Relaxed point defects in PbCaBi4Nb4O18 (Cm)

Each is one defect in a periodic cell, named by the atoms that it adds and removes. Nearby atoms may have rearranged, and its site needn't be the most stable one. Unless it was free, the lattice is the bulk crystal's, which may come from another functional.

Pb in place of one O atom (Bi16Ca4Nb16O71Pb5, charge -3, atomic moments summing to 0.9 μB), loosely relaxed in r2SCAN:
112
Lattice="-11.0685 0 -0.1305 -5.4998 0 11.0956 -2.7499 12.4864 5.5478" pbc="T T T"
Pb -11.092 0.011 -0.06
O -7.132 1.579 1.365
O -1.625 1.602 1.445
O -11.447 3.939 2.333
O -4.969 0.033 2.401
O -10.654 0.098 2.481
O -5.804 3.922 2.496
Nb -10.965 2.111 2.631
Nb -5.437 2.079 2.68
Bi -2.569 4.896 2.995
Bi -8.052 4.968 3.008
O -3.877 2.157 3.747
O -9.399 2.257 3.681
O -6.747 1.638 4.035
O -12.277 1.739 4.014
O -12.384 6.18 3.977
O -9.479 6.202 4.061
O -4.069 6.103 4.259
O -6.744 6.202 4.275
O -8.602 0.025 5.179
O -13.435 3.979 5.165
O -2.987 0.053 5.323
O -7.786 3.911 5.302
O -5.019 8.534 5.324
Nb -10.969 10.687 5.308
Nb -13.764 2.16 5.396
Nb -5.451 10.37 5.42
Pb -11.018 -0.001 5.5
Nb -8.243 2.089 5.474
Pb -5.399 0.002 5.577
Bi -11.045 5.24 5.659
Bi -13.952 7.358 5.743
Pb -10.996 8.106 5.694
Bi -5.576 4.892 5.814
Bi -8.121 7.58 5.949
O -9.901 2.247 6.452
O -4.38 2.263 6.479
O -7.088 10.21 6.485
O -12.658 10.583 6.477
O -7.117 1.604 6.933
O -12.624 1.727 6.896
O -9.791 10.998 6.903
O -4.332 10.894 6.97
O -12.577 6.134 7.123
O -4.177 6.079 7.13
O -6.798 6.18 7.114
O -9.416 6.076 7.197
O -14.134 8.547 7.886
O -5.028 0.079 7.997
O -5.853 3.908 8.035
O -8.558 8.57 8.103
Nb -13.735 10.379 8.078
Ca -13.721 0.044 8.239
Nb -10.957 2.163 8.202
Nb -8.222 10.454 8.161
Nb -5.403 2.09 8.277
O -11.329 3.974 8.262
Ca -11.007 12.476 8.385
Ca -5.391 12.479 8.484
Bi -13.576 4.913 8.567
Bi -8.023 4.924 8.571
Bi -5.275 7.419 8.596
Bi -10.727 7.403 8.661
O -14.916 2.287 9.209
O -12.179 10.32 9.248
O -9.371 2.137 9.263
O -6.644 10.407 9.341
O -15.012 10.855 9.546
O -12.272 1.658 9.576
O -6.737 1.691 9.63
O -9.485 10.904 9.598
O -15.011 6.235 9.701
O -6.72 6.235 9.813
O -9.425 6.123 9.928
O -12.292 6.211 9.869
O -14.165 0.137 10.647
O -8.528 -0.001 10.774
O -16.089 8.534 10.776
O -10.511 8.562 10.81
O -13.273 3.959 10.945
Nb -16.499 10.364 10.854
Nb -10.96 10.39 10.933
Pb -10.904 0.034 11.04
Nb -13.738 2.147 10.998
O -7.759 3.909 10.956
Nb -8.225 2.1 11.05
Bi -16.639 4.9 11.26
Bi -13.843 7.432 11.283
Bi -11.091 4.962 11.393
Bi -8.283 7.435 11.363
O -15.423 2.267 11.946
O -9.931 2.245 11.958
O -12.582 10.25 12.004
O -7.073 10.287 12.075
O -15.115 6.099 12.427
O -15.358 10.884 12.401
O -6.922 6.159 12.505
O -9.82 10.901 12.467
O -9.641 6.239 12.613
O -12.38 6.288 12.61
O -14.183 8.549 13.523
O -13.334 12.482 13.514
O -8.559 8.528 13.7
Nb -13.715 10.39 13.658
Nb -8.188 10.368 13.744
Bi -16.315 7.505 13.902
Ca -10.957 12.476 13.947
Bi -10.794 7.439 14.164
O -17.702 10.488 14.728
O -12.154 10.307 14.834
O -14.974 10.86 15.116
O -9.459 10.87 15.181

Pb in place of one Ca atom (Bi16Ca3Nb16O72Pb5, charge +2), loosely relaxed in r2SCAN:
112
Lattice="-11.0685 0 -0.1305 -5.4998 0 11.0956 -2.7499 12.4864 5.5478" pbc="T T T"
Pb -11.013 0 -0.074
Pb -5.457 0 -0.039
O -7.244 1.496 1.408
O -1.551 1.613 1.425
O -10.296 0.003 2.395
O -5.047 -0.001 2.42
O -5.906 3.913 2.51
O -11.38 4.013 2.522
Nb -5.395 2.107 2.641
Nb -10.968 2.208 2.604
Pb -8.154 0 2.851
Ca -2.669 0.001 2.893
Bi -8.028 5.011 3.027
Bi -2.504 5.021 3.118
O -3.878 2.185 3.736
O -9.391 2.277 3.662
O -12.255 1.633 3.939
O -6.788 1.567 3.978
O -12.292 6.287 4.239
O -9.513 6.236 4.257
O -3.976 6.239 4.316
O -6.745 6.261 4.288
O -8.606 0.001 5.016
O -3.006 0.001 5.246
O -13.309 3.918 5.196
O -7.757 3.938 5.3
O -10.533 8.597 5.299
O -5.036 8.565 5.339
Nb -13.751 2.098 5.393
Nb -8.239 2.148 5.449
Nb -11.06 10.389 5.376
Pb -11.014 0.001 5.489
Nb -5.445 10.385 5.486
Pb -5.433 0.002 5.553
Bi -13.869 7.449 5.738
Bi -11.108 4.991 5.793
Bi -8.334 7.472 5.816
Bi -5.575 4.998 5.873
O -9.896 2.226 6.406
O -12.717 10.21 6.359
O -7.175 10.257 6.429
O -4.365 2.236 6.469
O -12.628 1.624 6.863
O -7.114 1.574 6.893
O -9.65 6.203 7.036
O -12.422 6.26 7.003
O -4.301 10.874 6.972
O -9.995 10.993 6.956
O -4.109 6.189 7.114
O -6.891 6.273 7.079
O -10.57 0.001 7.949
O -5.041 0.002 8.019
O -11.374 3.933 8.014
O -5.888 3.917 8.053
O -14.127 8.474 8.074
O -8.659 8.576 8.056
Nb -10.95 2.099 8.203
Nb -5.433 2.095 8.23
Nb -13.719 10.28 8.151
Nb -8.144 10.382 8.188
Ca -13.716 0 8.319
Ca -8.2 0.001 8.437
Bi -13.536 4.992 8.557
Bi -8.032 4.993 8.621
Bi -10.777 7.477 8.574
Bi -5.253 7.466 8.665
O -14.926 2.206 9.174
O -12.141 10.216 9.21
O -9.377 2.166 9.263
O -6.631 10.301 9.288
O -15.007 10.856 9.486
O -9.539 10.92 9.527
O -12.256 1.657 9.566
O -6.726 1.655 9.622
O -15.042 6.199 9.787
O -9.495 6.227 9.837
O -12.263 6.253 9.805
O -6.726 6.248 9.864
O -14.124 0.003 10.644
O -16.059 8.569 10.747
O -8.534 0.001 10.806
O -13.278 3.888 10.842
O -10.508 8.55 10.846
Nb -13.81 2.097 10.925
O -7.785 3.923 10.889
Nb -16.499 10.39 10.94
Nb -8.195 2.102 11.035
Nb -10.989 10.34 10.997
Bi -16.62 5.035 11.288
Bi -13.859 7.493 11.34
Bi -11.084 5.017 11.36
Bi -8.325 7.49 11.421
O -15.468 2.281 11.905
O -9.927 2.229 11.975
O -12.645 10.26 11.956
O -7.113 10.254 12.02
O -15.378 10.864 12.411
O -9.862 10.914 12.441
O -15.171 6.225 12.551
O -9.641 6.215 12.626
O -12.4 6.283 12.583
O -6.859 6.298 12.661
O -14.125 8.553 13.564
O -8.635 8.571 13.604
Nb -13.7 10.387 13.751
Nb -8.184 10.393 13.778
Bi -16.288 7.493 14.1
Bi -10.783 7.495 14.171
O -17.677 10.287 14.724
O -12.128 10.323 14.812
O -15.008 10.83 15.115
O -9.477 10.835 15.169

Pb in place of one Nb atom (Bi16Ca4Nb15O72Pb5, charge -3), loosely relaxed in r2SCAN:
112
Lattice="-11.0685 0 -0.1305 -5.4998 0 11.0956 -2.7499 12.4864 5.5478" pbc="T T T"
Pb -5.479 0.02 -0.025
O -7.108 1.613 1.282
O -1.636 1.587 1.402
O -11.441 3.946 2.407
O -5.838 3.969 2.533
Nb -10.986 2.117 2.558
Nb -5.397 2.129 2.617
Ca -8.183 0.083 2.825
Bi -2.512 5.006 3.123
Bi -8.003 5.039 3.179
O -9.363 2.205 3.427
O -3.799 2.17 3.652
O -6.6 1.52 3.918
O -12.243 1.633 3.979
O -12.26 6.239 4.219
O -9.552 6.27 4.234
O -6.671 6.431 4.233
O -3.94 6.29 4.28
O -13.306 3.912 5.214
O -7.794 4.469 5.331
O -10.528 8.539 5.319
O -4.978 8.571 5.302
Nb -13.779 2.087 5.385
Pb -10.984 0.067 5.522
Nb -11.001 10.375 5.468
Nb -5.476 10.389 5.507
Pb -13.731 12.48 5.474
Pb -5.492 0.005 5.592
Pb -8.222 2.277 5.552
Bi -11.113 5.013 5.812
Bi -5.672 5.059 5.835
Bi -13.899 7.518 5.784
Bi -8.387 7.507 5.865
O -4.414 2.241 6.41
O -10.417 2.352 6.36
O -12.691 10.194 6.375
O -7.157 10.161 6.403
O -12.789 1.601 6.931
O -9.873 10.875 6.932
O -12.453 6.268 7.001
O -4.373 10.861 6.979
O -9.654 6.213 7.069
O -4.134 6.252 7.114
O -6.845 6.38 7.141
O -6.864 1.261 7.186
O -14.21 8.548 7.944
O -13.33 12.424 7.926
O -7.721 12.424 7.912
O -5.898 3.915 8.039
O -8.633 8.551 8.04
Nb -5.454 2.082 8.217
Nb -10.968 2.174 8.166
O -11.422 4.011 8.229
Nb -13.695 10.372 8.184
Nb -8.166 10.408 8.232
Ca -5.396 12.485 8.454
Bi -13.568 5.034 8.561
Bi -8.037 5.051 8.604
Bi -5.258 7.523 8.648
Bi -10.778 7.569 8.657
O -9.295 2.152 9.12
O -14.869 2.098 9.152
O -12.138 10.089 9.185
O -6.573 10.275 9.257
O -14.989 10.811 9.55
O -12.27 1.618 9.576
O -9.439 10.788 9.602
O -6.624 1.688 9.751
O -15.053 6.248 9.773
O -9.51 6.225 9.835
O -12.305 6.313 9.808
O -6.734 6.27 9.873
O -11.404 12.244 10.626
O -13.368 3.958 10.819
O -10.502 8.511 10.769
O -16.081 8.569 10.789
O -5.779 12.474 10.772
Nb -13.764 2.127 10.902
O -7.824 3.946 10.869
Nb -16.521 10.397 10.948
Nb -8.196 2.112 10.984
Nb -11.004 10.38 11.035
Bi -16.637 5.029 11.309
Bi -11.125 5.06 11.374
Bi -13.885 7.523 11.368
Bi -8.338 7.531 11.427
O -15.483 2.18 11.837
O -9.924 2.21 11.883
O -12.673 10.139 11.973
O -7.131 10.204 11.993
O -15.405 10.868 12.432
O -15.23 6.255 12.532
O -9.855 10.8 12.499
O -9.643 6.226 12.6
O -12.39 6.354 12.573
O -6.891 6.279 12.655
O -13.333 12.453 13.507
O -14.187 8.542 13.577
O -8.529 8.525 13.588
O -7.614 12.359 13.613
Nb -13.711 10.38 13.746
Nb -8.106 10.389 13.831
Ca -16.421 12.478 13.949
Ca -10.964 12.414 13.994
Bi -16.328 7.52 14.109
Bi -10.716 7.584 14.147
O -17.626 10.164 14.765
O -12.118 10.269 14.772
O -14.993 10.787 15.134
O -9.443 10.796 15.164
O -16.841 12.414 16.281
O -11.3 12.45 16.289

Pb in place of one Nb atom (Bi16Ca4Nb15O72Pb5, charge -1), loosely relaxed in r2SCAN:
112
Lattice="-11.0685 0 -0.1305 -5.4998 0 11.0956 -2.7499 12.4864 5.5478" pbc="T T T"
Pb -11.01 0.003 -0.084
Pb -5.46 0.021 -0.018
O -7.206 1.565 1.334
O -1.609 1.622 1.403
O -10.599 0.001 2.363
O -11.433 3.941 2.442
Nb -10.96 2.11 2.602
Pb -5.449 2.115 2.644
O -5.856 4.144 2.559
Ca -2.632 0.023 2.921
Bi -7.999 4.995 3.057
Bi -2.509 4.975 3.141
O -9.382 2.204 3.634
O -3.621 2.194 3.688
O -12.19 1.646 4.01
O -6.822 1.493 4.117
O -12.285 6.258 4.231
O -9.522 6.238 4.274
O -3.986 6.234 4.336
O -6.767 6.296 4.316
O -10.574 8.572 5.25
O -7.781 3.921 5.29
O -13.304 3.955 5.272
O -5.012 8.568 5.317
Nb -8.212 2.095 5.439
Nb -11.001 10.406 5.423
Pb -11.015 0.01 5.523
Nb -2.72 2.129 5.47
Nb -5.475 10.392 5.491
Bi -11.117 5.004 5.804
Bi -13.879 7.491 5.776
Bi -8.358 7.5 5.837
Bi -5.584 5.027 5.866
O -9.94 2.211 6.369
O -4.401 2.239 6.434
O -7.155 10.226 6.426
O -12.685 10.257 6.368
O -12.631 1.599 6.842
O -7.116 1.598 6.938
O -9.879 10.889 6.897
O -9.662 6.219 7.049
O -12.423 6.285 7.01
O -4.345 10.875 6.96
O -4.124 6.219 7.108
O -6.896 6.292 7.077
O -11.378 3.948 8.03
O -14.155 8.547 7.983
O -7.711 12.451 7.963
O -5.86 3.936 8.075
O -8.628 8.553 8.057
Nb -10.957 2.107 8.152
Nb -5.424 2.103 8.227
Nb -13.724 10.384 8.156
Nb -8.181 10.386 8.226
Ca -13.708 0.006 8.318
Ca -8.202 0.002 8.403
Ca -10.985 12.468 8.408
Bi -13.532 5.007 8.576
Bi -8.019 5.003 8.637
Bi -10.78 7.505 8.63
Bi -5.246 7.509 8.682
O -14.907 2.188 9.143
O -9.353 2.154 9.174
O -12.143 10.3 9.2
O -6.616 10.267 9.283
O -12.252 1.654 9.543
O -15.024 10.814 9.517
O -6.707 1.641 9.606
O -9.485 10.833 9.588
O -15.027 6.231 9.771
O -9.475 6.241 9.839
O -12.271 6.279 9.811
O -6.721 6.268 9.87
O -13.311 3.925 10.811
O -7.744 3.927 10.826
O -16.079 8.552 10.755
O -10.539 8.562 10.823
O -11.373 12.445 10.769
O -5.768 12.454 10.819
Nb -13.772 2.103 10.932
Nb -16.527 10.387 10.945
Nb -8.21 2.104 11.007
Nb -11 10.393 11.015
Pb -8.201 12.476 11.108
Bi -16.641 5.006 11.324
Bi -13.878 7.503 11.358
Bi -8.335 7.497 11.427
Bi -11.099 4.989 11.452
O -9.933 2.327 11.825
O -15.461 2.247 11.881
O -12.669 10.188 11.965
O -7.137 10.219 12.019
O -15.397 10.833 12.426
O -9.857 10.87 12.475
O -15.195 6.225 12.554
O -9.645 6.231 12.625
O -12.432 6.31 12.596
O -6.899 6.263 12.654
O -13.327 12.457 13.505
O -14.159 8.536 13.601
O -8.618 8.549 13.649
O -7.773 12.479 13.558
Nb -13.702 10.373 13.747
Nb -8.166 10.386 13.809
Bi -16.3 7.501 14.134
Bi -10.761 7.507 14.196
O -17.658 10.289 14.716
O -12.118 10.286 14.787
O -14.996 10.834 15.114
O -9.468 10.839 15.167
O -16.857 12.478 16.205
O -11.304 12.483 16.3

Pb in place of one Nb atom (Bi16Ca4Nb15O72Pb5, charge -2, atomic moments summing to 0.9 μB), loosely relaxed in r2SCAN:
112
Lattice="-11.0685 0 -0.1305 -5.4998 0 11.0956 -2.7499 12.4864 5.5478" pbc="T T T"
Pb -5.476 0.016 -0.029
O -7.11 1.613 1.289
O -1.62 1.593 1.406
O -11.43 3.946 2.42
O -5.85 3.957 2.538
Nb -10.985 2.118 2.563
Nb -5.4 2.124 2.622
Ca -8.193 0.058 2.815
Bi -8.017 5.014 3.142
Bi -2.503 5.005 3.124
O -9.358 2.201 3.464
O -3.81 2.168 3.666
O -6.627 1.537 3.943
O -12.243 1.64 3.976
O -12.259 6.244 4.222
O -9.534 6.253 4.252
O -3.953 6.267 4.298
O -6.701 6.361 4.263
O -13.314 3.917 5.207
O -7.794 4.311 5.33
O -10.532 8.544 5.301
O -4.993 8.562 5.313
Nb -13.772 2.092 5.382
Pb -10.996 0.048 5.522
Pb -8.213 2.203 5.486
Nb -11.002 10.382 5.454
Nb -5.476 10.387 5.506
Pb -13.736 12.48 5.469
Pb -5.477 0.002 5.592
Bi -11.102 5.02 5.806
Bi -5.64 5.04 5.843
Bi -13.895 7.519 5.791
Bi -8.379 7.531 5.867
O -4.402 2.241 6.427
O -10.272 2.302 6.36
O -12.689 10.202 6.372
O -7.159 10.176 6.41
O -12.734 1.619 6.906
O -9.876 10.877 6.919
O -12.441 6.274 7.005
O -4.367 10.86 6.976
O -6.942 1.355 7.112
O -9.651 6.223 7.063
O -4.132 6.24 7.115
O -6.862 6.349 7.115
O -13.336 12.434 7.921
O -7.74 12.435 7.925
O -14.192 8.545 7.953
O -8.636 8.555 8.041
O -5.878 3.927 8.066
Nb -5.454 2.097 8.219
Nb -10.949 2.157 8.168
O -11.404 3.991 8.186
Nb -13.702 10.381 8.177
Nb -8.172 10.412 8.231
Ca -13.69 0.003 8.378
Ca -5.4 12.484 8.454
Bi -13.556 5.027 8.564
Bi -8.04 5.048 8.607
Bi -10.78 7.563 8.646
Bi -5.252 7.522 8.653
O -14.885 2.112 9.146
O -9.313 2.149 9.158
O -12.136 10.161 9.19
O -6.587 10.285 9.265
O -15.002 10.806 9.541
O -12.267 1.622 9.561
O -9.458 10.809 9.595
O -6.648 1.672 9.717
O -15.048 6.244 9.774
O -9.51 6.234 9.836
O -12.291 6.304 9.811
O -6.734 6.273 9.868
O -11.388 12.333 10.666
O -13.357 3.949 10.81
O -10.517 8.536 10.784
O -16.081 8.562 10.786
O -5.773 12.478 10.785
Nb -13.758 2.119 10.909
O -7.814 3.939 10.872
Nb -16.521 10.39 10.948
Nb -8.195 2.109 10.995
Nb -11.002 10.393 11.025
Bi -16.637 5.033 11.305
Bi -11.117 5.053 11.368
Bi -13.881 7.517 11.373
Bi -8.342 7.531 11.436
O -15.471 2.187 11.85
O -9.917 2.215 11.908
O -12.671 10.171 11.963
O -7.134 10.208 12.001
O -15.406 10.865 12.43
O -15.216 6.242 12.543
O -9.861 10.821 12.489
O -9.651 6.227 12.606
O -12.403 6.323 12.584
O -6.888 6.287 12.655
O -13.328 12.453 13.51
O -14.17 8.541 13.574
O -8.57 8.532 13.599
O -7.677 12.392 13.599
Nb -13.706 10.384 13.746
Nb -8.126 10.389 13.825
Ca -10.954 12.429 13.991
Bi -16.31 7.516 14.121
Bi -10.735 7.557 14.17
O -17.637 10.194 14.75
O -12.119 10.273 14.777
O -14.997 10.796 15.124
O -9.453 10.799 15.166
O -16.841 12.427 16.267
O -11.299 12.454 16.3

Pb in place of one Bi atom (Bi15Ca4Nb16O72Pb5, charge +1), loosely relaxed in r2SCAN:
112
Lattice="-11.0685 0 -0.1305 -5.4998 0 11.0956 -2.7499 12.4864 5.5478" pbc="T T T"
O -7.13 1.593 1.319
O -1.587 1.593 1.388
O -11.402 3.946 2.43
O -5.836 3.933 2.507
Nb -10.964 2.111 2.585
Nb -5.432 2.079 2.653
Bi -7.929 4.918 3.097
Bi -2.476 5.025 3.151
O -9.402 2.183 3.65
O -3.86 2.159 3.7
O -12.265 1.645 3.949
O -6.751 1.638 4.005
O -12.221 6.29 4.237
O -3.93 6.231 4.349
O -6.703 6.252 4.327
O -9.427 6.091 4.361
O -10.649 8.544 4.954
O -3.044 0.018 5.227
O -13.342 3.937 5.154
O -7.735 3.89 5.273
O -5.004 8.559 5.313
Nb -13.774 2.104 5.362
Nb -8.234 2.078 5.442
Nb -11.029 10.4 5.373
Pb -11.019 0.017 5.468
Pb -5.461 -0.001 5.532
Nb -5.475 10.388 5.478
Pb -13.769 12.483 5.456
Pb -8.219 12.474 5.527
Bi -13.885 7.527 5.829
Bi -11.087 4.99 5.866
Bi -5.54 4.985 5.915
Bi -8.292 7.439 5.865
O -9.914 2.237 6.406
O -12.684 10.188 6.357
O -7.146 10.23 6.434
O -4.375 2.261 6.458
O -12.629 1.629 6.831
O -7.107 1.607 6.913
O -9.881 10.754 6.853
O -4.339 10.87 6.937
O -12.429 6.28 7.026
O -9.67 6.219 7.071
O -4.125 6.226 7.147
O -6.898 6.255 7.088
O -13.322 12.472 7.895
O -5.061 0.014 7.974
O -14.19 8.554 8.001
O -7.829 12.469 7.964
O -11.39 3.942 8.063
O -5.855 3.941 8.1
O -8.592 8.511 8.096
Nb -13.721 10.398 8.147
Nb -10.962 2.111 8.18
Nb -5.423 2.098 8.241
Nb -8.186 10.356 8.216
Ca -13.753 0.019 8.326
Ca -8.19 0.011 8.398
Ca -10.943 12.461 8.353
Ca -5.433 12.484 8.424
Bi -13.554 5.022 8.59
Bi -10.767 7.513 8.634
Bi -8.011 4.995 8.695
Bi -5.244 7.526 8.714
O -14.913 2.148 9.166
O -9.385 2.16 9.227
O -12.151 10.288 9.203
O -6.602 10.308 9.255
O -12.269 1.624 9.533
O -15.024 10.858 9.502
O -6.727 1.652 9.609
O -9.498 10.819 9.564
O -15.038 6.236 9.817
O -12.268 6.284 9.828
O -9.503 6.241 9.866
O -6.736 6.271 9.916
O -11.33 12.473 10.716
O -13.309 3.924 10.818
O -16.054 8.584 10.751
O -10.501 8.57 10.847
Nb -13.747 2.112 10.95
O -7.785 3.93 10.894
Nb -16.529 10.404 10.921
Nb -8.217 2.098 11.024
Nb -11.011 10.392 10.999
Bi -16.613 5.041 11.344
Bi -11.059 5.037 11.403
Bi -13.844 7.504 11.374
Bi -8.339 7.563 11.443
O -15.437 2.228 11.893
O -9.903 2.213 11.964
O -12.689 10.156 11.956
O -7.154 10.246 11.979
O -15.41 10.937 12.372
O -9.883 10.899 12.451
O -15.109 6.167 12.596
O -9.571 6.212 12.633
O -12.363 6.31 12.622
O -6.71 6.462 12.755
O -14.448 8.573 13.531
O -13.322 12.44 13.492
O -8.634 8.57 13.603
Nb -13.744 10.424 13.722
Nb -8.19 10.412 13.772
Pb -16.18 7.312 14.179
Bi -10.725 7.502 14.221
O -17.697 10.361 14.675
O -12.199 10.208 14.783
O -9.511 10.839 15.129
O -15.025 10.867 15.075
O -16.847 12.429 16.254
O -11.318 12.464 16.288

Pb in place of one Bi atom (Bi15Ca4Nb16O72Pb5, charge -1), loosely relaxed in r2SCAN:
112
Lattice="-11.0685 0 -0.1305 -5.4998 0 11.0956 -2.7499 12.4864 5.5478" pbc="T T T"
Pb -10.994 0.002 -0.071
Pb -5.471 0 -0.009
O -7.122 1.627 1.347
O -1.592 1.627 1.41
O -10.591 0.018 2.369
O -5.045 0.012 2.423
O -11.411 3.948 2.451
O -5.869 3.942 2.5
Nb -10.973 2.108 2.611
Nb -5.437 2.113 2.673
Ca -8.209 0.015 2.833
Ca -2.674 0.004 2.898
Bi -8.106 5.033 3.053
Bi -2.509 4.985 3.125
O -9.394 2.193 3.658
O -3.859 2.176 3.722
O -12.274 1.659 3.974
O -6.735 1.657 4.04
O -12.359 6.248 4.265
O -9.526 6.205 4.31
O -4.014 6.229 4.303
O -6.764 6.272 4.272
O -8.57 0.011 5.176
O -13.352 3.916 5.224
O -7.789 3.924 5.301
O -5.043 8.568 5.307
Nb -13.773 2.095 5.391
O -10.572 8.564 5.448
Nb -10.998 10.373 5.442
Pb -10.978 -0.001 5.512
Nb -8.235 2.104 5.454
Nb -5.47 10.389 5.486
Pb -5.446 0.002 5.572
Bi -13.875 7.459 5.732
Bi -11.106 5.044 5.75
Bi -5.601 5.007 5.845
Bi -8.39 7.47 5.803
O -9.92 2.24 6.4
O -12.698 10.283 6.372
O -7.154 10.255 6.433
O -4.393 2.232 6.46
O -12.647 1.613 6.866
O -7.111 1.604 6.925
O -9.871 10.922 6.903
O -12.426 6.287 7.011
O -4.344 10.878 6.961
O -9.67 6.208 7.061
O -4.13 6.205 7.077
O -6.907 6.271 7.055
O -10.578 -0.001 7.944
O -5.025 0.002 8.01
O -11.392 3.939 8.049
O -14.156 8.551 8.005
O -5.866 3.936 8.075
O -8.639 8.561 8.075
Nb -10.956 2.11 8.185
Nb -13.722 10.38 8.156
Nb -8.191 10.388 8.215
Nb -5.421 2.104 8.251
Ca -8.2 0 8.415
Bi -13.535 4.984 8.563
Bi -8.019 4.993 8.629
Bi -10.788 7.496 8.595
Bi -5.244 7.489 8.646
O -14.914 2.191 9.168
O -9.375 2.169 9.23
O -12.14 10.318 9.199
O -6.615 10.319 9.27
O -15.021 10.844 9.521
O -12.254 1.647 9.552
O -6.719 1.648 9.614
O -9.486 10.854 9.586
O -15.037 6.218 9.737
O -9.493 6.23 9.837
O -12.26 6.251 9.803
O -6.727 6.262 9.851
O -14.081 0.026 10.703
O -16.084 8.558 10.737
O -8.552 0.006 10.768
O -13.303 3.924 10.777
O -7.792 3.919 10.833
O -10.553 8.569 10.833
O -5.781 12.481 10.797
Nb -16.517 10.384 10.932
Nb -13.753 2.096 10.969
Nb -8.221 2.097 11.028
Nb -10.978 10.398 10.995
Bi -16.622 4.991 11.313
Bi -13.865 7.47 11.346
Bi -11.106 4.991 11.39
Bi -8.336 7.472 11.407
O -15.433 2.257 11.918
O -12.656 10.292 11.936
O -9.903 2.242 11.974
O -7.124 10.251 12.022
O -15.387 10.854 12.411
O -15.137 6.16 12.505
O -9.851 10.882 12.473
O -9.665 6.223 12.615
O -6.927 6.22 12.607
O -12.407 6.273 12.587
O -14.004 8.537 13.528
O -8.61 8.556 13.64
Nb -13.694 10.37 13.732
Nb -8.169 10.386 13.808
Ca -16.464 12.476 13.907
Pb -16.4 7.634 14.04
Bi -10.795 7.496 14.164
O -17.675 10.329 14.754
O -12.115 10.337 14.786
O -15.012 10.783 15.108
O -9.469 10.844 15.17
